Relaxed structures from a DFT study of a free-standing 0.21 nm thick (111) film of Cu (Fm-3m); 1 atomic layer

They can include metastable forms, forms that only their symmetry keeps from distorting, and reference structures, such as a clean host or a free molecule. Many lattices were held, and may come from another functional.

A film (1 Cu atom), relaxed in PBEsol:
1
Lattice="2.5284 0 0 1.2642 2.1896 0 0 0 15" pbc="T T F"
Cu 0 0 7.5

A film (1 Cu atom), relaxed in r2SCAN:
1
Lattice="2.5284 0 0 1.2642 2.1896 0 0 0 15" pbc="T T F"
Cu 0 0 7.5
